Relaxed structures from a DFT study of AlH(N(CH3)2) adsorbed on Al-terminated θ-CuAl2(001)

They can include metastable forms and reference structures, such as a clean host or a free molecule. Learned potentials proposed many of the starting structures, and made any amorphous part.

A slab (Al65C2Cu24H7N), relaxed in rev-vdW-DF2 with the first 48 atoms held:
99
Lattice="12.0884 0 0 0 12.0884 0 0 0 25" pbc="T T F"
Al 3.979 0.957 6
Al 10.023 0.957 6
Al 0.957 2.065 6
Al 7.001 2.065 6
Al 5.088 3.979 6
Al 11.132 3.979 6
Al 2.065 5.088 6
Al 8.11 5.088 6
Al 3.979 7.001 6
Al 10.023 7.001 6
Al 0.957 8.11 6
Al 7.001 8.11 6
Al 5.088 10.023 6
Al 11.132 10.023 6
Al 2.065 11.132 6
Al 8.11 11.132 6
Cu 0 0 7.218
Cu 6.044 0 7.218
Cu 3.022 3.022 7.218
Cu 9.066 3.022 7.218
Cu 0 6.044 7.218
Cu 6.044 6.044 7.218
Cu 3.022 9.066 7.218
Cu 9.066 9.066 7.218
Al 2.065 0.957 8.435
Al 8.11 0.957 8.435
Al 5.088 2.065 8.435
Al 11.132 2.065 8.435
Al 0.957 3.979 8.435
Al 7.001 3.979 8.435
Al 3.979 5.088 8.435
Al 10.023 5.088 8.435
Al 2.065 7.001 8.435
Al 8.11 7.001 8.435
Al 5.088 8.11 8.435
Al 11.132 8.11 8.435
Al 0.957 10.023 8.435
Al 7.001 10.023 8.435
Al 3.979 11.132 8.435
Al 10.023 11.132 8.435
Cu 0 0 9.653
Cu 6.044 0 9.653
Cu 3.022 3.022 9.653
Cu 9.066 3.022 9.653
Cu 0 6.044 9.653
Cu 6.044 6.044 9.653
Cu 3.022 9.066 9.653
Cu 9.066 9.066 9.653
Al 9.975 0.92 10.802
Al 3.966 0.953 10.824
Al 0.932 2.09 10.805
Al 6.985 2.081 10.796
Al 5.107 3.983 10.806
Al 11.128 3.983 10.842
Al 2.102 5.135 10.802
Al 8.116 5.114 10.805
Al 4.024 7.049 10.849
Al 9.997 6.995 10.805
Al 0.941 8.125 10.796
Al 11.128 10.003 10.806
Al 2.07 11.145 10.824
Al 8.062 11.087 10.849
Al 7 8.111 10.937
Al 5.121 9.99 10.868
Cu 6.02 0.009 12.119
Cu 3.025 3.042 12.116
Cu 9.074 3.027 12.118
Cu 12.084 6.036 12.118
Cu 3.012 9.091 12.119
Cu 12.069 12.085 12.116
Cu 6.069 6.08 12.152
Cu 9.031 9.042 12.152
Al 2.055 0.967 13.11
Al 8.117 0.981 13.1
Al 5.127 2.133 13.098
Al 11.165 2.094 13.092
Al 0.928 3.945 13.092
Al 7.001 3.975 13.097
Al 3.941 5.114 13.085
Al 9.893 5.218 13.055
Al 2.041 6.994 13.101
Al 11.136 8.109 13.098
Al 0.889 9.984 13.098
Al 3.904 11.207 13.093
Al 9.998 11.169 13.085
Al 8.04 7.072 13.425
Al 4.727 7.846 13.421
Al 7.265 10.384 13.422
N 7.664 7.447 15.345
Al 6.263 8.847 15.264
H 6.256 5.865 15.568
H 9.245 8.855 15.57
H 7.925 5.449 16.069
C 7.162 6.249 16.06
H 9.661 7.186 16.07
C 8.861 7.949 16.061
H 5.87 9.244 16.768
H 6.912 6.503 17.105
H 8.605 8.198 17.105

A slab (Al65C2Cu24H7N), relaxed in rev-vdW-DF2 with the first 48 atoms held:
99
Lattice="12.0884 0 0 0 12.0884 0 0 0 25" pbc="T T F"
Al 3.979 0.957 6
Al 10.023 0.957 6
Al 0.957 2.065 6
Al 7.001 2.065 6
Al 5.088 3.979 6
Al 11.132 3.979 6
Al 2.065 5.088 6
Al 8.11 5.088 6
Al 3.979 7.001 6
Al 10.023 7.001 6
Al 0.957 8.11 6
Al 7.001 8.11 6
Al 5.088 10.023 6
Al 11.132 10.023 6
Al 2.065 11.132 6
Al 8.11 11.132 6
Cu 0 0 7.218
Cu 6.044 0 7.218
Cu 3.022 3.022 7.218
Cu 9.066 3.022 7.218
Cu 0 6.044 7.218
Cu 6.044 6.044 7.218
Cu 3.022 9.066 7.218
Cu 9.066 9.066 7.218
Al 2.065 0.957 8.435
Al 8.11 0.957 8.435
Al 5.088 2.065 8.435
Al 11.132 2.065 8.435
Al 0.957 3.979 8.435
Al 7.001 3.979 8.435
Al 3.979 5.088 8.435
Al 10.023 5.088 8.435
Al 2.065 7.001 8.435
Al 8.11 7.001 8.435
Al 5.088 8.11 8.435
Al 11.132 8.11 8.435
Al 0.957 10.023 8.435
Al 7.001 10.023 8.435
Al 3.979 11.132 8.435
Al 10.023 11.132 8.435
Cu 0 0 9.653
Cu 6.044 0 9.653
Cu 3.022 3.022 9.653
Cu 9.066 3.022 9.653
Cu 0 6.044 9.653
Cu 6.044 6.044 9.653
Cu 3.022 9.066 9.653
Cu 9.066 9.066 9.653
Al 9.996 0.957 10.81
Al 6.977 2.07 10.772
Al 5.079 3.951 10.81
Al 11.157 3.969 10.799
Al 8.124 5.102 10.817
Al 3.948 6.966 10.786
Al 10.008 7.004 10.825
Al 0.948 8.131 10.805
Al 6.983 8.119 10.813
Al 5.086 10.019 10.819
Al 11.139 10.027 10.827
Al 2.082 11.155 10.771
Al 8.097 11.152 10.83
Al 3.982 0.969 10.864
Al 0.965 2.079 10.86
Al 2.055 5.05 10.887
Cu 12.04 0.021 12.122
Cu 9.054 3.035 12.101
Cu 6.049 6.02 12.113
Cu 12.075 6.098 12.126
Cu 3.019 9.041 12.097
Cu 9.06 9.083 12.134
Cu 5.998 0.003 12.164
Cu 3.025 2.961 12.158
Al 6.885 3.837 12.985
Al 3.863 11.148 13.03
Al 8.049 1.011 13.138
Al 11.158 2.159 13.052
Al 10.002 5.112 13.11
Al 2.113 6.975 13.071
Al 8.146 6.966 13.098
Al 5.08 8.078 13.109
Al 11.203 8.233 13.084
Al 6.927 9.949 13.09
Al 0.997 10.075 13.124
Al 9.907 11.228 13.084
Al 1.966 0.865 13.205
Al 3.982 5.117 13.159
Al 0.839 4.136 13.301
Al 5.066 1.963 13.424
Al 2.758 3.038 14.689
H 1.849 1.538 14.84
N 4.441 2.187 15.35
H 3.656 0.225 15.633
H 5.376 4.09 15.61
C 5.282 3.127 16.131
C 4.298 0.949 16.151
H 5.287 0.485 16.315
H 6.295 2.715 16.279
H 3.853 1.172 17.137
H 4.826 3.31 17.12

A slab (Al65C2Cu24H7N), relaxed in rev-vdW-DF2 with the first 48 atoms held:
99
Lattice="12.0884 0 0 0 12.0884 0 0 0 25" pbc="T T F"
Al 3.979 0.957 6
Al 10.023 0.957 6
Al 0.957 2.065 6
Al 7.001 2.065 6
Al 5.088 3.979 6
Al 11.132 3.979 6
Al 2.065 5.088 6
Al 8.11 5.088 6
Al 3.979 7.001 6
Al 10.023 7.001 6
Al 0.957 8.11 6
Al 7.001 8.11 6
Al 5.088 10.023 6
Al 11.132 10.023 6
Al 2.065 11.132 6
Al 8.11 11.132 6
Cu 0 0 7.218
Cu 6.044 0 7.218
Cu 3.022 3.022 7.218
Cu 9.066 3.022 7.218
Cu 0 6.044 7.218
Cu 6.044 6.044 7.218
Cu 3.022 9.066 7.218
Cu 9.066 9.066 7.218
Al 2.065 0.957 8.435
Al 8.11 0.957 8.435
Al 5.088 2.065 8.435
Al 11.132 2.065 8.435
Al 0.957 3.979 8.435
Al 7.001 3.979 8.435
Al 3.979 5.088 8.435
Al 10.023 5.088 8.435
Al 2.065 7.001 8.435
Al 8.11 7.001 8.435
Al 5.088 8.11 8.435
Al 11.132 8.11 8.435
Al 0.957 10.023 8.435
Al 7.001 10.023 8.435
Al 3.979 11.132 8.435
Al 10.023 11.132 8.435
Cu 0 0 9.653
Cu 6.044 0 9.653
Cu 3.022 3.022 9.653
Cu 9.066 3.022 9.653
Cu 0 6.044 9.653
Cu 6.044 6.044 9.653
Cu 3.022 9.066 9.653
Cu 9.066 9.066 9.653
Al 3.968 0.933 10.807
Al 10.008 0.935 10.814
Al 0.961 2.071 10.825
Al 6.987 2.065 10.801
Al 5.089 3.977 10.809
Al 11.151 3.966 10.813
Al 2.108 5.114 10.79
Al 8.129 5.114 10.802
Al 10.017 6.999 10.814
Al 0.968 8.101 10.841
Al 6.977 8.102 10.816
Al 5.092 9.988 10.811
Al 11.152 10.001 10.808
Al 2.082 11.126 10.817
Al 8.106 11.125 10.84
Al 4.016 7.016 10.91
Cu 3.046 3.035 12.143
Cu 9.094 3.019 12.116
Cu 0 6.041 12.112
Cu 6.034 6.023 12.147
Cu 3.034 9.038 12.119
Cu 9.065 9.075 12.121
Cu 6.05 12.045 12.127
Cu 0.013 12.078 12.122
Al 7.007 3.894 13.028
Al 2.118 0.903 13.095
Al 8.14 0.932 13.106
Al 5.134 2.028 13.08
Al 11.183 2.087 13.099
Al 0.934 3.955 13.077
Al 9.975 5.144 13.088
Al 2.162 6.815 13.059
Al 8.118 7.005 13.118
Al 11.161 8.139 13.108
Al 6.875 9.866 13.054
Al 0.944 9.98 13.112
Al 3.961 11.11 13.123
Al 10.001 11.169 13.1
Al 4.26 4.799 13.422
Al 5.004 7.999 13.456
Al 3.613 6.826 15.304
N 4.294 4.963 15.404
H 2.365 4.095 15.64
H 6.323 5.582 15.569
H 3.72 3.005 16.045
H 6.018 3.89 16.073
C 3.363 4.049 16.102
C 5.61 4.917 16.079
H 2.947 7.191 16.717
H 5.513 5.244 17.13
H 3.266 4.334 17.163

A slab (Al65C2Cu24H7N), relaxed in rev-vdW-DF2 with the first 48 atoms held:
99
Lattice="12.0884 0 0 0 12.0884 0 0 0 25" pbc="T T F"
Al 3.979 0.957 6
Al 10.023 0.957 6
Al 0.957 2.065 6
Al 7.001 2.065 6
Al 5.088 3.979 6
Al 11.132 3.979 6
Al 2.065 5.088 6
Al 8.11 5.088 6
Al 3.979 7.001 6
Al 10.023 7.001 6
Al 0.957 8.11 6
Al 7.001 8.11 6
Al 5.088 10.023 6
Al 11.132 10.023 6
Al 2.065 11.132 6
Al 8.11 11.132 6
Cu 0 0 7.218
Cu 6.044 0 7.218
Cu 3.022 3.022 7.218
Cu 9.066 3.022 7.218
Cu 0 6.044 7.218
Cu 6.044 6.044 7.218
Cu 3.022 9.066 7.218
Cu 9.066 9.066 7.218
Al 2.065 0.957 8.435
Al 8.11 0.957 8.435
Al 5.088 2.065 8.435
Al 11.132 2.065 8.435
Al 0.957 3.979 8.435
Al 7.001 3.979 8.435
Al 3.979 5.088 8.435
Al 10.023 5.088 8.435
Al 2.065 7.001 8.435
Al 8.11 7.001 8.435
Al 5.088 8.11 8.435
Al 11.132 8.11 8.435
Al 0.957 10.023 8.435
Al 7.001 10.023 8.435
Al 3.979 11.132 8.435
Al 10.023 11.132 8.435
Cu 0 0 9.653
Cu 6.044 0 9.653
Cu 3.022 3.022 9.653
Cu 9.066 3.022 9.653
Cu 0 6.044 9.653
Cu 6.044 6.044 9.653
Cu 3.022 9.066 9.653
Cu 9.066 9.066 9.653
Al 3.946 0.94 10.794
Al 0.941 2.07 10.777
Al 5.111 3.94 10.773
Al 11.14 3.954 10.823
Al 2.081 5.098 10.806
Al 8.13 5.093 10.821
Al 3.967 6.997 10.817
Al 10.017 6.986 10.795
Al 0.948 8.11 10.818
Al 6.989 8.126 10.803
Al 5.09 10.008 10.83
Al 11.143 10.006 10.803
Al 2.052 11.143 10.829
Al 8.127 11.169 10.788
Al 10.024 0.999 10.919
Al 7.029 2.028 10.866
Cu 3.046 3.02 12.089
Cu 0.015 6.021 12.121
Cu 6.045 6.062 12.11
Cu 9.07 9.044 12.09
Cu 3.021 9.07 12.137
Cu 5.978 12.052 12.105
Cu 12.055 12.073 12.149
Cu 9.095 3.017 12.223
Al 0.927 3.881 13.006
Al 6.835 3.942 13.035
Al 9.909 11.151 13.006
Al 5.06 2.022 13.12
Al 3.97 5.101 13.089
Al 9.993 5.168 13.108
Al 2.115 6.955 13.099
Al 8.123 7.001 13.1
Al 11.126 8.082 13.115
Al 5.149 8.171 13.09
Al 0.89 9.943 13.094
Al 7.021 10.016 13.113
Al 3.837 11.224 13.08
Al 1.998 1.03 13.152
Al 7.903 0.816 13.299
Al 11.243 1.986 13.382
Al 8.846 2.724 14.744
N 10.632 2.076 15.294
H 10.067 0.04 15.565
H 11.345 4.073 15.557
H 8.303 3.72 15.881
C 10.656 0.816 16.074
C 11.344 3.108 16.087
H 11.694 0.454 16.19
H 0.304 2.812 16.265
H 10.227 0.975 17.079
H 10.841 3.251 17.058

A slab (Al65C2Cu24H7N), relaxed in rev-vdW-DF2 with the first 48 atoms held:
99
Lattice="12.0884 0 0 0 12.0884 0 0 0 25" pbc="T T F"
Al 3.979 0.957 6
Al 10.023 0.957 6
Al 0.957 2.065 6
Al 7.001 2.065 6
Al 5.088 3.979 6
Al 11.132 3.979 6
Al 2.065 5.088 6
Al 8.11 5.088 6
Al 3.979 7.001 6
Al 10.023 7.001 6
Al 0.957 8.11 6
Al 7.001 8.11 6
Al 5.088 10.023 6
Al 11.132 10.023 6
Al 2.065 11.132 6
Al 8.11 11.132 6
Cu 0 0 7.218
Cu 6.044 0 7.218
Cu 3.022 3.022 7.218
Cu 9.066 3.022 7.218
Cu 0 6.044 7.218
Cu 6.044 6.044 7.218
Cu 3.022 9.066 7.218
Cu 9.066 9.066 7.218
Al 2.065 0.957 8.435
Al 8.11 0.957 8.435
Al 5.088 2.065 8.435
Al 11.132 2.065 8.435
Al 0.957 3.979 8.435
Al 7.001 3.979 8.435
Al 3.979 5.088 8.435
Al 10.023 5.088 8.435
Al 2.065 7.001 8.435
Al 8.11 7.001 8.435
Al 5.088 8.11 8.435
Al 11.132 8.11 8.435
Al 0.957 10.023 8.435
Al 7.001 10.023 8.435
Al 3.979 11.132 8.435
Al 10.023 11.132 8.435
Cu 0 0 9.653
Cu 6.044 0 9.653
Cu 3.022 3.022 9.653
Cu 9.066 3.022 9.653
Cu 0 6.044 9.653
Cu 6.044 6.044 9.653
Cu 3.022 9.066 9.653
Cu 9.066 9.066 9.653
Al 3.979 0.931 10.809
Al 9.994 0.934 10.799
Al 0.956 2.067 10.849
Al 6.981 2.079 10.787
Al 5.1 3.967 10.795
Al 11.14 3.97 10.842
Al 2.088 5.116 10.799
Al 8.108 5.116 10.803
Al 4.011 7.031 10.819
Al 9.994 7.002 10.803
Al 0.944 8.128 10.788
Al 11.145 10.01 10.795
Al 2.092 11.133 10.809
Al 8.079 11.1 10.819
Al 6.993 8.118 10.926
Al 5.103 10.007 10.927
Cu 0.032 0.014 12.119
Cu 3.009 2.991 12.119
Cu 9.077 3.063 12.118
Cu 12.049 6.033 12.118
Cu 6.05 6.056 12.143
Cu 3.03 9.079 12.129
Cu 9.055 9.061 12.144
Cu 6.031 12.081 12.129
Al 2.246 0.777 13.061
Al 8.136 1.041 13.089
Al 5.093 2.076 13.123
Al 11.162 2.101 13.11
Al 0.921 3.948 13.109
Al 6.965 3.942 13.089
Al 3.91 5.042 13.066
Al 9.832 5.279 13.051
Al 1.982 6.972 13.089
Al 11.171 8.147 13.087
Al 0.949 10.02 13.122
Al 10.068 11.204 13.062
Al 4.58 7.644 13.437
Al 7.466 10.53 13.437
Al 7.977 7.133 13.452
Al 4.111 10.999 13.452
Al 6.135 8.974 14.904
H 4.677 10.438 14.97
N 7.515 7.596 15.386
H 6.093 6.03 15.61
H 9.086 9.013 15.606
H 7.754 5.602 16.13
C 6.998 6.408 16.107
H 9.506 7.353 16.133
C 8.703 8.112 16.106
H 6.742 6.67 17.149
H 8.441 8.372 17.146
